Relaxed structures: amorphous In63Ga20Sn17 oxide

A learned potential made each cell by melting and quenching, and DFT then relaxed it at 0 K.

A cell of the glass, with its volume free (Ga8In24O62Sn7), relaxed in r2SCAN+rVV10:
101
Lattice="10.9646 0 0 0 10.9646 0 0 0 10.9646" pbc="T T T"
Sn 7.18 7.01 0.286
O 2.334 2.654 0.619
Sn 1.156 8.632 0.614
In 8.681 10.178 0.611
O 1.737 10.846 0.717
In 5.01 9.32 0.818
O 6.56 10.844 0.754
O 5.859 5.72 1.076
O 7.949 3.295 1.391
Sn 3.387 1.073 1.495
O 10.492 9.29 1.604
In 5.925 3.752 1.741
In 3.784 6.144 1.711
O 7.439 8.404 1.675
O 0.818 5.026 1.813
O 10.957 1.983 2.088
O 5.101 1.91 2.271
O 1.899 7.646 2.295
O 8.705 0.296 2.396
Sn 1.651 3.32 2.423
O 4.595 7.878 2.437
O 4.123 10.385 2.503
In 6.448 0.463 2.806
O 3.536 4.394 2.823
In 9.011 2.384 2.883
O 2.347 1.578 3.127
In 10.815 10.734 3.108
Sn 3.106 8.819 3.458
O 6.838 4.206 3.619
In 0.164 5.828 3.6
O 9.134 6.588 3.613
In 7.859 8.245 3.677
O 1.663 10.104 4.025
O 9.707 3.999 4.116
O 6.766 9.97 4.142
O 1.394 4.012 4.301
Ga 8.216 5.143 4.308
O 7.429 1.656 4.374
O 10.051 1.105 4.564
O 9.413 9.427 4.714
Ga 3.351 4.095 4.878
In 2.823 0.752 4.971
O 4.125 2.395 5.057
O 6.498 7.565 5.095
In 6.057 3.117 5.239
O 0.709 6.782 5.336
O 3.596 8.323 5.332
Sn 8.349 0.134 5.423
In 0.024 2.741 5.426
O 4.941 4.945 5.364
O 4.527 10.722 5.623
Ga 5.632 9.15 5.663
O 7.865 5.331 6.132
In 10.403 8.226 6.155
O 1.476 1.562 6.354
O 2.62 4.143 6.58
In 5.869 6.223 6.626
O 6.994 10.219 6.616
O 0.866 9.595 6.786
O 10.791 4.066 6.925
Ga 2.564 8.847 6.853
O 6.484 2.163 7.011
In 1.352 5.622 7.145
O 9.203 1.016 7.151
Ga 9.253 4.968 7.31
In 4.992 0.703 7.409
O 5.53 8.154 7.514
O 10.296 6.487 7.722
Ga 2.135 2.634 7.76
O 2.48 7.262 7.843
O 9.296 9.032 7.814
O 3.426 10.063 8.012
Ga 7.951 2.069 8.102
In 10.634 10.743 8.278
O 3.828 2.155 8.36
O 8.364 3.866 8.405
O 5.129 5.558 8.516
In 7.114 9.23 8.476
O 1.97 4.174 8.943
O 1.311 1.115 9.027
O 6.096 10.957 9.004
In 4.05 7.23 9.236
In 4.13 3.986 9.443
In 9.958 7.653 9.407
O 0.774 9.315 9.628
Sn 2.53 10.534 9.705
O 7.716 1.898 9.909
O 9.856 0.292 10.221
O 8.259 8.612 10.177
O 5.717 8.023 10.298
Ga 6.038 1.216 10.42
O 8.551 5.945 10.354
O 10.623 3.538 10.509
In 8.584 3.799 10.482
O 4.167 0.332 10.744
In 1.122 5.005 10.664
O 3.217 5.707 10.726
O 3.12 8.707 10.723
O 5.345 2.963 10.767
O 0.363 6.95 10.769
In 0.336 1.617 10.94

A cell of the glass, with its volume free (Ga8In24O60Sn6), relaxed in r2SCAN+rVV10:
98
Lattice="10.8 0 0 0 10.8 0 0 0 10.8" pbc="T T T"
O 7.909 4.673 0.01
O 4.746 3.317 0.328
O 1.71 8.318 0.391
O 4.379 8.606 0.382
Ga 1.171 4.283 0.53
O 5.208 6.022 0.622
In 5.151 1.326 0.712
O 1.534 2.486 0.677
O 2.45 5.587 0.806
In 10.573 1.201 0.878
O 7.445 7.877 0.866
In 7.956 2.973 1.073
O 9.631 10.132 1.148
In 8.854 6.213 1.272
In 2.805 9.906 1.268
In 7.532 10.108 1.364
O 10.63 4.941 1.582
Sn 5.503 7.58 1.79
In 4.207 4.727 1.918
O 6.917 1.435 1.977
O 10.293 7.656 1.999
O 1.213 0.302 2.117
In 1.488 6.921 2.184
O 3.902 0.834 2.33
O 9.473 2.309 2.453
O 5.75 9.464 2.502
Ga 2.264 1.771 2.633
O 8.059 4.805 2.679
O 3.792 6.845 2.841
O 2.593 3.615 2.868
O 1.885 8.784 3.194
In 10.506 9.478 3.218
In 9.992 4.152 3.388
O 8.258 9.846 3.363
O 5.447 4.275 3.583
O 6.594 7.157 3.563
In 8.394 1.153 3.971
O 1.102 5.776 4.028
Ga 7.015 5.396 4.116
In 4.471 0.633 4.377
Sn 6.613 9.138 4.357
O 10.264 0.333 4.495
O 2.511 1.388 4.507
Ga 1.934 4.115 4.532
In 3.27 7.919 4.603
O 6.541 0.407 4.837
O 0.398 3.104 4.812
O 9.271 5.277 5.039
O 9.929 8.354 4.951
O 4.633 9.429 4.978
Ga 4.952 4.08 5.372
Sn 10.735 6.641 5.538
O 8.18 2.55 5.572
In 0.874 0.957 5.82
O 3.179 4.332 5.825
O 4.916 2.249 5.932
O 6.425 5.111 5.876
O 4.237 6.824 6.112
O 1.715 7.656 6.064
O 7.357 8.356 6.054
In 9.798 3.582 6.432
In 6.8 1.47 6.789
O 0.669 5.148 6.822
Sn 9.15 9.055 6.769
O 2.45 0.364 7.144
In 6.004 6.991 7.054
O 0.078 10.028 7.129
O 8.341 0.114 7.152
In 2.707 5.907 7.211
Ga 3.879 1.468 7.347
O 9.785 7.179 7.321
O 0.052 2.031 7.524
In 1.789 9.086 7.694
O 5.297 0.471 7.92
O 9.207 4.384 8.222
O 3.327 2.769 8.517
O 6.271 3.232 8.537
O 6.161 8.568 8.542
O 7.086 6.149 8.558
O 3.498 8.638 8.64
In 9.598 0.605 8.733
Sn 10.627 5.777 8.662
O 4.045 5.509 8.811
O 1.503 6.96 8.762
Ga 7.562 4.463 9.008
O 9.179 9.264 9.121
In 1.486 2.12 9.195
Ga 4.656 3.836 9.332
Sn 4.924 9.866 9.378
O 0.858 4.227 9.526
In 7.73 7.79 9.585
O 0.595 0.298 9.835
O 9.693 6.798 10.165
In 3.294 7.019 10.154
O 3.616 0.305 10.401
O 9.048 1.862 10.364
O 6.397 10.708 10.524
In 10.566 8.735 10.685

A cell of the glass, with its volume free (Ga8In24O62Sn7), relaxed in r2SCAN+rVV10:
101
Lattice="10.9282 0 0 0 10.9282 0 0 0 10.9282" pbc="T T T"
O 6.214 5.465 0.176
O 2.886 0.234 0.319
O 8.997 4.583 0.304
O 8.091 10.721 0.344
O 3.761 5.483 0.533
O 1.027 5.747 0.584
In 7.969 6.558 0.557
Ga 7.931 3.024 0.696
Ga 6.631 9.785 0.911
In 10.075 0.597 1.018
O 9.837 7.232 1.234
O 5.307 0.078 1.331
O 3.912 2.82 1.4
O 4.5 8.029 1.472
In 10.655 4.155 1.596
O 1.821 8.773 1.571
O 9.32 2.333 1.938
In 2.642 6.655 1.868
In 5.168 4.429 2.013
O 0.943 1.068 2.151
O 6.831 3.249 2.162
In 3.538 9.996 2.17
O 7.106 6.279 2.461
O 6.945 9.051 2.584
In 0.063 8.146 2.69
O 9.954 10.069 2.697
In 2.487 2.413 2.886
O 1.155 3.976 3.033
O 4.362 5.924 3.196
Sn 5.527 7.598 3.193
O 9.376 4.554 3.483
O 1.464 6.761 3.532
Ga 8.269 9.95 3.506
O 3.189 0.497 3.683
In 8.149 2.608 3.692
In 0.891 0.128 3.959
O 3.988 8.708 3.974
Sn 8.286 6.169 4.077
O 7.724 0.631 4.162
O 3.921 3.175 4.274
O 9.79 7.393 4.262
O 6.676 7.339 4.769
O 0.834 9.184 4.794
In 4.878 1.363 4.856
In 0.082 4.057 4.862
O 6.504 2.752 5.033
O 0.739 1.831 5.096
In 2.558 7.603 5.052
O 8.468 9.328 5.234
Ga 10.144 8.711 5.65
O 9.303 2.778 5.736
O 7.695 5.137 5.684
O 1.716 4.448 6.082
O 3.957 6.296 6.225
O 5.633 10.808 6.168
In 3.622 3.797 6.291
In 5.966 6.185 6.327
In 7.758 10.91 6.33
O 10.32 5.497 6.399
Ga 10.588 1.61 6.575
Sn 7.504 3.365 6.631
O 3.765 1.706 6.714
O 10.059 10.811 6.878
O 1.762 7.422 7.011
O 5.592 4.144 7.277
O 10.028 8.057 7.327
Ga 1.056 5.629 7.359
O 7.377 7.172 7.409
O 7.598 1.653 7.599
O 4.624 8.855 7.724
Sn 4.239 10.916 7.674
Sn 9.115 6.306 7.815
O 0.257 2.439 8.095
Sn 3.452 7.163 8.122
O 8.149 4.428 8.354
O 7.924 10 8.42
O 2.61 5.303 8.501
O 2.422 10.669 8.507
In 6.51 8.496 8.676
In 10.053 9.627 8.723
O 10.81 5.517 8.94
O 5.244 6.469 8.913
In 6.064 4.461 9.297
O 5.327 0.284 9.376
In 9.985 3.59 9.391
In 7.418 0.858 9.512
In 1.543 1.449 9.489
O 3.343 2.603 9.635
O 8.905 7.115 9.684
O 0.464 8.308 9.694
O 3.313 7.863 10.008
O 0.112 10.916 10.166
O 8.931 2.057 10.293
O 6.277 2.63 10.429
In 2.359 4.399 10.363
In 1.996 9.467 10.382
Ga 10.712 6.818 10.498
O 6.467 8.252 10.744
O 0.709 3.107 10.757
Ga 4.862 6.983 10.807
Sn 4.497 1.468 10.927

A cell of the glass, with its volume free (Ga7In25O62Sn7), relaxed in r2SCAN+rVV10:
101
Lattice="10.8807 0 0 0 10.8807 0 0 0 10.8807" pbc="T T T"
In 8.845 4.701 0.103
In 0.681 2.39 0.184
Ga 6.506 9.544 0.245
O 2.132 5.983 0.343
Ga 8.034 1.427 0.479
O 1.965 8.698 0.624
O 10.175 8.936 0.557
In 6.132 6.543 0.709
Ga 3.139 4.439 0.786
O 5.057 8.464 0.755
O 7.71 8.04 0.914
O 1.403 0.443 0.978
O 9.822 1.45 1.17
O 4.359 3.028 1.224
In 0.654 7.107 1.465
O 4.525 0.368 1.628
O 7.616 10.498 1.568
O 7.383 5.217 1.677
O 4.458 5.573 1.684
O 1.789 3.296 1.796
O 7.136 2.223 1.942
In 3.077 9.827 2.024
O 9.83 4.227 2.193
Sn 8.928 9.001 2.225
Ga 0.269 0.65 2.481
In 5.85 3.909 2.607
O 9.848 7.279 2.733
In 3.309 2.03 2.847
O 1.54 5.841 2.976
In 6.312 0.442 3.061
In 8.724 2.595 3.347
Sn 0.651 4.067 3.348
O 10.182 10.196 3.271
O 3.354 8.325 3.391
O 2.05 0.432 3.482
In 8.744 5.709 3.462
In 3.55 6.26 3.522
O 10.756 2.08 3.728
O 5.135 2.115 3.796
O 7.913 9.135 3.979
O 7.492 4.153 4.098
O 4.566 4.605 4.195
O 7.953 1.007 4.424
O 2.156 3.16 4.469
O 5.936 7.031 4.451
O 5.247 10.52 4.63
O 10.391 4.866 4.849
Ga 9.092 10.521 4.879
In 4.642 8.622 5.038
In 1.335 1.203 5.39
Ga 7.377 8.084 5.422
In 6.108 5.041 5.523
O 8.29 6.465 5.51
O 2.927 6.342 5.669
In 5.207 1.448 5.803
O 10.663 10.808 5.991
In 2.145 4.44 6.109
O 0.219 7.763 6.067
O 6.161 3.115 6.432
O 3.151 9.072 6.422
O 8.494 9.505 6.44
O 3.143 0.972 6.638
Sn 9.829 5.851 6.64
O 6.083 8.458 6.697
O 0.933 2.676 6.897
Sn 1.99 7.531 6.995
Sn 10.349 9.212 7.297
O 0.756 5.445 7.382
O 5.633 0.295 7.535
O 8.954 4.264 7.545
O 5.891 5.501 7.54
O 3.426 3.848 7.56
O 8.4 1.477 7.786
Sn 3.87 10.288 7.877
In 10.118 2.542 8.137
O 9.538 7.366 8.082
In 7.189 3.174 8.219
In 7.522 10.544 8.16
O 1.274 9.216 8.327
In 2.451 2.18 8.389
In 6.024 7.348 8.452
Ga 4.622 4.667 8.66
O 2.531 6.682 8.685
O 4.43 8.76 8.973
O 9.581 9.844 9.077
O 0.619 1.249 9.26
O 5.412 3.161 9.387
O 7.183 8.855 9.416
O 3.41 0.614 9.457
In 1.056 5.355 9.489
O 10.564 3.817 9.895
O 4.834 6.082 9.899
O 7.626 6.218 9.905
Sn 8.966 7.824 10.003
O 2.413 3.576 10.076
O 8.099 2.909 10.205
In 0.63 10.146 10.207
O 6.661 0.45 10.302
In 3.39 7.614 10.384
In 4.877 1.569 10.655
O 10.31 6.365 10.699
